Relaxed surfaces of TaSb11Li4O32 (Fmmm)

Miller indices refer to the conventional cell with roughly a = 13.4 Å, b = 12.9 Å, c = 12.3 Å. A slab's termination, or an adsorbate's site, needn't be the most stable one. Unless it was free, the lattice is the bulk crystal's, which may come from another functional.

A (100) slab (8 Li, 64 O, 22 Sb and 2 Ta atoms), relaxed in r2SCAN with the first 40 atoms held:
96
Lattice="8.9551 0 0 -0.4573 8.9434 0 0 0 27.587" pbc="T T F"
Sb 0 0 12.117
O 1.947 0.215 12.117
Sb 5.607 1.156 12.117
O 0.115 1.956 12.117
Li 2.134 2.246 12.117
O 4.212 2.53 12.117
Sb 7.63 3.285 12.117
O 2.311 4.336 12.117
Ta 4.249 4.472 12.117
O 6.187 4.608 12.117
Sb 0.868 5.659 12.117
O 4.286 6.414 12.117
Li 6.363 6.697 12.117
O 8.382 6.988 12.117
Sb 2.891 7.787 12.117
O 6.55 8.728 12.117
O 4.478 0 13.385
O 6.63 2.209 13.429
O -0.229 4.472 13.385
O 1.867 6.735 13.429
O 0 0 14.197
O 2.13 2.242 14.158
O 4.249 4.472 14.214
O 6.368 6.702 14.158
Sb 4.478 0 15.471
O 6.428 0.196 15.471
Sb 1.113 1.171 15.464
O 4.574 1.958 15.472
Li 6.602 2.236 15.471
O 8.63 2.514 15.471
Sb 3.136 3.301 15.478
O 6.776 4.276 15.472
Sb -0.229 4.472 15.471
O 1.721 4.668 15.472
Sb 5.362 5.643 15.478
O -0.132 6.429 15.471
Li 1.896 6.708 15.471
O 3.924 6.986 15.472
Sb 7.385 7.772 15.464
O 2.07 8.747 15.471
O 2.125 2.236 7.352
O 6.373 6.707 7.352
O 0 0 7.519
O 4.249 4.472 7.494
O 6.392 0.21 8.648
Sb 1.102 1.16 8.641
O 4.595 1.924 8.645
O 8.615 2.549 8.648
Sb 3.154 3.32 8.629
O 6.811 4.256 8.645
O 1.687 4.687 8.645
Sb 5.344 5.624 8.629
O -0.117 6.395 8.648
O 3.903 7.019 8.645
Sb 7.395 7.783 8.641
O 2.105 8.734 8.648
Li 6.603 2.234 8.828
Li 1.894 6.709 8.828
Sb 4.478 0 8.861
Sb -0.229 4.472 8.861
O 2.133 2.245 9.973
O 6.365 6.699 9.973
O 0 0 10.057
O 4.249 4.472 10.051
O 6.63 2.209 10.796
O 1.868 6.734 10.796
O 4.478 0 10.86
O -0.229 4.472 10.86
O 0 0 16.714
O 4.249 4.472 16.737
O 2.116 2.227 16.794
O 6.382 6.717 16.794
O 4.478 0 17.536
O -0.229 4.472 17.536
O 6.583 2.254 17.628
O 1.915 6.69 17.628
Ta 0 0 18.662
Sb 4.249 4.472 18.74
Li 2.11 2.221 18.785
Li 6.387 6.722 18.785
O 4.122 2.548 18.949
O 2.334 4.246 18.949
O 6.164 4.697 18.949
O 4.376 6.396 18.949
O 1.894 0.153 18.955
Sb 5.568 1.164 18.967
O 0.056 1.899 18.955
Sb 7.62 3.323 18.967
Sb 0.878 5.62 18.967
O 8.442 7.044 18.955
Sb 2.93 7.779 18.967
O 6.604 8.791 18.955
O 4.478 0 20.09
O -0.229 4.472 20.09
O 6.574 2.262 20.252
O 1.924 6.681 20.252

A (101) slab (12 Li, 96 O, 33 Sb and 3 Ta atoms), relaxed in r2SCAN:
144
Lattice="9.1127 0 0 0 12.9838 0 0 0 28.5422" pbc="T T F"
Li 6.462 0.004 7.833
Li 1.886 3.235 7.842
O 2.66 0.062 8.303
O 7.226 3.175 8.307
O 2.601 6.441 8.311
O 7.201 9.816 8.293
O 5.264 1.283 8.589
O 0.707 1.947 8.616
O 0.703 4.517 8.605
O 5.183 5.124 8.636
O 0.709 8.441 8.615
O 0.716 11.058 8.631
O 5.287 11.743 8.621
O 5.197 7.836 8.674
O 7.975 0.029 8.844
O 3.409 3.166 8.833
O 7.923 6.458 8.817
O 3.427 9.833 8.812
Sb 5.409 3.231 8.917
Sb 0.767 6.51 8.884
Sb 5.39 9.763 8.918
Sb 0.854 12.966 8.939
Ta 4.126 6.499 9.53
Sb 8.72 9.738 9.597
Sb 4.126 0.002 9.651
Sb 8.689 3.244 9.656
O 3.221 5.182 10.748
O 3.207 7.784 10.718
O 0.587 0.029 10.828
O 3.161 1.284 10.804
O 7.725 1.954 10.803
O 5.153 3.182 10.804
Sb 3.17 3.25 10.826
O 7.702 4.515 10.778
O 0.576 6.466 10.787
Sb 7.688 6.499 10.787
O 7.718 8.47 10.752
Sb 3.148 9.741 10.77
O 5.143 9.802 10.815
O 7.744 11.025 10.783
O 3.137 11.723 10.788
Sb 7.717 12.975 10.834
O 5.691 0.006 11.114
O 1.14 3.245 11.113
O 5.703 6.485 11.123
O 1.141 9.734 11.109
Li 2.165 6.488 12.033
Li 6.699 3.251 12.078
Li 6.708 9.728 12.058
Li 2.134 12.981 12.089
O 7.579 6.491 12.846
O 3.018 9.735 12.832
O 3.014 3.244 12.854
O 7.561 12.982 12.856
O 0.982 1.315 13.236
O 5.582 1.96 13.208
Sb 0.991 3.269 13.185
O 5.577 4.521 13.197
O 1.036 5.22 13.196
Sb 5.549 6.492 13.173
O 1.034 7.754 13.19
O 5.586 8.459 13.204
Sb 0.999 9.709 13.179
O 5.59 11.024 13.216
O 0.979 11.67 13.232
Sb 5.54 12.982 13.181
O 3.59 0.003 13.385
O 8.154 3.281 13.381
O 3.6 6.488 13.384
O 8.158 9.699 13.383
Sb 4.556 3.249 14.271
Sb 0 6.492 14.271
Sb 4.556 9.733 14.271
Ta 0 12.978 14.271
O 5.523 0.003 15.158
O 0.959 3.281 15.161
O 5.513 6.488 15.158
O 0.955 9.699 15.159
O 8.131 1.315 15.306
O 3.531 1.96 15.335
O 3.535 4.521 15.345
O 8.077 5.22 15.346
O 3.527 8.459 15.338
O 3.522 11.024 15.327
O 8.133 11.67 15.31
Sb 8.122 3.269 15.357
Sb 3.564 6.492 15.369
O 8.078 7.754 15.352
Sb 8.114 9.709 15.363
Sb 3.573 12.982 15.361
O 6.099 3.244 15.688
O 1.534 6.491 15.696
O 6.095 9.735 15.71
O 1.552 12.982 15.686
Li 2.414 3.251 16.464
Li 6.947 6.488 16.509
Li 2.405 9.728 16.484
Li 6.978 12.981 16.454
O 3.422 0.006 17.428
O 7.972 3.245 17.429
O 3.409 6.485 17.419
O 7.972 9.734 17.433
O 8.525 0.029 17.714
O 5.952 1.284 17.739
O 1.388 1.954 17.739
O 3.96 3.182 17.738
Sb 5.943 3.25 17.717
O 3.97 9.802 17.728
Sb 1.396 12.975 17.709
O 1.411 4.515 17.764
O 5.892 5.182 17.794
Sb 1.425 6.499 17.755
O 8.537 6.466 17.755
O 5.906 7.784 17.824
O 1.395 8.47 17.79
Sb 5.965 9.741 17.773
O 1.369 11.025 17.759
O 5.976 11.723 17.755
Sb 4.987 0.002 18.891
Sb 0.424 3.244 18.886
Sb 0.393 9.738 18.946
Ta 4.987 6.499 19.012
Sb 3.704 3.231 19.625
Sb 3.722 9.763 19.624
Sb 8.258 12.966 19.603
O 1.138 0.029 19.699
O 5.704 3.166 19.71
O 1.19 6.458 19.725
Sb 8.346 6.51 19.658
O 5.685 9.833 19.73
O 8.406 1.947 19.926
O 8.409 4.517 19.938
O 3.929 5.124 19.906
O 3.916 7.836 19.868
O 8.404 8.441 19.928
O 8.397 11.058 19.911
O 3.825 11.743 19.921
O 3.848 1.283 19.953
O 6.453 0.062 20.239
O 1.887 3.175 20.235
O 6.512 6.441 20.231
O 1.911 9.816 20.249
Li 2.651 0.004 20.709
Li 7.226 3.235 20.7

A (311) slab (12 Li, 96 O, 33 Sb and 3 Ta atoms), relaxed in r2SCAN with the first 58 atoms held:
144
Lattice="8.9551 0 0 -3.7916 14.9986 0 0 0 28.2568" pbc="T T F"
O 6.196 1.807 11.732
O 6.574 4.562 11.821
O 4.381 9.25 11.759
O 4.706 12.061 11.76
Sb -1.113 8.55 12.117
Sb 0.901 0.966 12.152
O 4.364 0.25 12.51
O 2.119 4.917 12.458
O 2.527 7.675 12.548
O 0.229 12.432 12.502
Sb 4.478 7.499 12.635
Li 2.592 14.989 12.64
O 6.428 7.324 12.723
O -0.229 2.567 12.769
O -2.13 10.092 12.808
O 4.669 14.736 12.767
Sb -0.868 14.06 13.104
Sb 1.113 6.455 13.165
O 4.249 2.93 13.495
O 4.574 5.748 13.51
O 2.325 10.388 13.474
Li 6.602 5.499 13.635
Ta 4.706 12.999 13.635
O 2.769 13.12 13.574
O -2.311 12.877 13.696
O 1.924 0.611 13.797
O -0.325 5.251 13.76
O 0 8.069 13.775
Sb 3.136 4.544 14.105
Sb 1.326 11.937 14.166
O 6.379 0.907 14.463
O 6.776 3.675 14.547
O 4.478 8.432 14.501
O 4.743 11.262 14.504
Sb -0.229 3.5 14.635
Li -2.134 11.008 14.63
O 1.721 3.324 14.722
O 2.13 6.081 14.813
O -0.115 10.748 14.76
O 0.229 13.565 14.769
Sb 3.348 10.033 15.118
Sb 5.362 2.449 15.153
O 6.63 6.437 15.449
O -0.132 1.749 15.511
O -1.947 9.192 15.539
O 4.706 13.936 15.511
Li 1.896 1.5 15.635
Sb 0 8.999 15.635
O 1.947 8.807 15.731
O 3.924 1.251 15.759
O 4.249 4.062 15.759
O 2.325 11.562 15.821
Sb 7.385 0.55 16.117
Sb 5.607 7.965 16.152
O -0.229 4.433 16.501
O 0.115 7.25 16.51
O -2.13 11.917 16.457
O -1.721 14.674 16.548
O 2.348 7.951 7.477
O 0.857 1.003 7.596
O -0.057 4.954 7.69
O 5.003 7.917 8.299
O 6.649 0.705 8.448
O 4.45 5.395 8.524
O 2.562 13.018 8.506
Sb 8.519 0.456 8.713
O -0.241 7.701 8.724
Sb 1.19 8.896 8.664
O 0.425 10.614 8.723
Li 6.767 7.883 8.886
Sb 3.476 7.062 9.001
Ta -0.019 5.712 9.259
O 5.126 13.701 9.4
Sb 1.61 14.501 9.428
O 6.58 3.375 9.476
O 1.942 5.934 9.468
O 7.002 6.064 9.539
O 4.738 10.921 9.502
O 0.114 13.27 9.725
O 4.272 0.989 9.807
Li -1.902 13.441 9.827
O 2.529 8.559 9.978
Sb 3.658 12.444 10.044
Sb 5.534 4.932 10.125
O -2.118 8.926 10.449
O -0.264 1.402 10.492
O 0.094 4.173 10.482
O -1.693 11.663 10.503
Sb 0.248 11.485 10.573
O 4.096 3.731 10.73
Li 2.104 4.068 10.754
O 4.465 6.561 10.807
O 2.185 11.355 10.763
O 2.787 14.063 10.882
Sb 7.588 3.059 11.126
Sb 5.792 10.451 11.106
O 0.335 9.718 11.418
O -1.878 14.439 11.437
O 2.273 2.179 11.486
Sb 4.24 1.964 11.556
O 0.013 6.968 11.55
Li 2.389 9.513 11.719
Li 2.105 6.963 16.605
O 4.181 6.797 16.717
Sb 0.243 14.56 16.724
O 6.371 2.065 16.831
O 4.448 9.577 16.797
O 2.21 14.325 16.775
Sb -1.312 6.043 17.125
Sb -3.109 13.473 17.141
O 1.68 2.435 17.428
O -0.015 9.921 17.503
Li 2.342 12.518 17.485
O 0.341 12.78 17.55
O 2.307 5.134 17.598
O 6.165 4.903 17.71
O 8.53 0.086 17.8
Ta 4.227 5.2 17.846
O 6.621 7.632 17.83
O 4.36 12.325 17.801
Sb 0.804 4.064 18.231
Sb -1.117 11.6 18.155
Li 6.333 3.118 18.388
O 4.006 0.544 18.453
Sb 4.475 10.535 18.524
O 4.342 3.323 18.644
O 1.983 8.016 18.66
O 2.57 10.897 18.687
O -0.28 5.598 18.756
O -2.583 10.338 18.786
O -2.188 13.092 18.825
Sb 2.903 2.058 18.862
O -0.68 2.804 18.885
Sb 1.14 9.711 19.194
O 4.225 6.216 19.384
Li 6.247 8.46 19.44
Sb -0.195 1.073 19.565
O 1.675 0.819 19.833
O 1.855 3.497 19.8
O 4.41 9.042 19.786
O -0.145 11.046 19.755
Sb 3.018 7.645 20.362
O 7.582 0.398 20.74
O 1.627 9.156 20.937

A (311) slab (12 Li, 96 O, 33 Sb and 3 Ta atoms), relaxed in r2SCAN with the first 58 atoms held:
144
Lattice="8.9551 0 0 -3.7916 14.9986 0 0 0 28.2568" pbc="T T F"
O 6.196 1.807 11.732
O 6.574 4.562 11.821
O 4.381 9.25 11.759
O 4.706 12.061 11.76
Sb -1.113 8.55 12.117
Sb 0.901 0.966 12.152
O 4.364 0.25 12.51
O 2.119 4.917 12.458
O 2.527 7.675 12.548
O 0.229 12.432 12.502
Sb 4.478 7.499 12.635
Li 2.592 14.989 12.64
O 6.428 7.324 12.723
O -0.229 2.567 12.769
O -2.13 10.092 12.808
O 4.669 14.736 12.767
Sb -0.868 14.06 13.104
Sb 1.113 6.455 13.165
O 4.249 2.93 13.495
O 4.574 5.748 13.51
O 2.325 10.388 13.474
Li 6.602 5.499 13.635
Ta 4.706 12.999 13.635
O 2.769 13.12 13.574
O -2.311 12.877 13.696
O 1.924 0.611 13.797
O -0.325 5.251 13.76
O 0 8.069 13.775
Sb 3.136 4.544 14.105
Sb 1.326 11.937 14.166
O 6.379 0.907 14.463
O 6.776 3.675 14.547
O 4.478 8.432 14.501
O 4.743 11.262 14.504
Sb -0.229 3.5 14.635
Li -2.134 11.008 14.63
O 1.721 3.324 14.722
O 2.13 6.081 14.813
O -0.115 10.748 14.76
O 0.229 13.565 14.769
Sb 3.348 10.033 15.118
Sb 5.362 2.449 15.153
O 6.63 6.437 15.449
O -0.132 1.749 15.511
O -1.947 9.192 15.539
O 4.706 13.936 15.511
Li 1.896 1.5 15.635
Sb 0 8.999 15.635
O 1.947 8.807 15.731
O 3.924 1.251 15.759
O 4.249 4.062 15.759
O 2.325 11.562 15.821
Sb 7.385 0.55 16.117
Sb 5.607 7.965 16.152
O -0.229 4.433 16.501
O 0.115 7.25 16.51
O -2.13 11.917 16.457
O -1.721 14.674 16.548
O 2.356 7.945 7.472
O 0.853 1.008 7.597
O -0.062 4.957 7.698
O 6.647 0.705 8.446
O 4.989 8.001 8.355
O 4.454 5.398 8.524
O 2.563 13.019 8.506
Sb 8.515 0.458 8.715
O -0.24 7.703 8.715
Sb 1.195 8.893 8.656
O 0.429 10.611 8.722
Li 6.768 7.884 8.882
Sb 3.487 7.063 9.005
Ta -0.017 5.719 9.269
O 5.126 13.703 9.4
Sb 1.609 14.501 9.428
O 6.583 3.373 9.475
O 1.94 5.945 9.47
O 4.739 10.925 9.501
O 7.005 6.07 9.551
O 0.114 13.268 9.724
O 4.271 0.988 9.807
Li -1.901 13.439 9.828
O 2.522 8.558 9.978
Sb 3.658 12.445 10.045
Sb 5.532 4.929 10.118
O -2.114 8.927 10.448
O -0.264 1.403 10.491
O 0.096 4.175 10.484
O -1.693 11.662 10.502
Sb 0.248 11.481 10.571
O 4.098 3.73 10.734
Li 2.11 4.07 10.753
O 4.467 6.559 10.811
O 2.185 11.358 10.764
O 2.788 14.065 10.881
Sb 7.587 3.06 11.127
Sb 5.792 10.449 11.104
O 0.335 9.72 11.423
O -1.879 14.438 11.437
O 2.273 2.178 11.486
Sb 4.24 1.965 11.555
O 0.012 6.968 11.55
Li 2.388 9.512 11.717
Li 2.104 6.962 16.599
O 4.181 6.796 16.717
Sb 0.243 14.559 16.722
O 6.371 2.065 16.831
O 4.448 9.576 16.798
O 2.211 14.325 16.776
Sb -1.312 6.043 17.124
Sb -3.109 13.473 17.14
O 1.679 2.434 17.428
O -0.016 9.921 17.504
Li 2.343 12.518 17.484
O 2.306 5.133 17.598
O 0.341 12.78 17.55
O 6.165 4.903 17.71
O 8.53 0.086 17.8
Ta 4.226 5.195 17.838
O 6.62 7.631 17.83
O 4.36 12.324 17.8
Sb 0.802 4.063 18.231
Sb -1.117 11.601 18.155
Li 6.333 3.117 18.389
O 4.004 0.543 18.453
Sb 4.476 10.534 18.523
O 4.341 3.322 18.641
O 1.987 8.019 18.65
O 2.572 10.898 18.692
O -0.28 5.598 18.755
O -2.582 10.339 18.789
O -2.188 13.092 18.825
Sb 2.902 2.057 18.862
O -0.681 2.804 18.886
Sb 1.14 9.71 19.19
O 4.225 6.214 19.381
Li 6.25 8.461 19.44
Sb -0.196 1.072 19.564
O 1.673 0.819 19.834
O 1.855 3.497 19.799
O 4.411 9.039 19.783
O -0.142 11.046 19.756
Sb 3.02 7.638 20.347
O 7.579 0.398 20.739
O 1.622 9.146 20.932
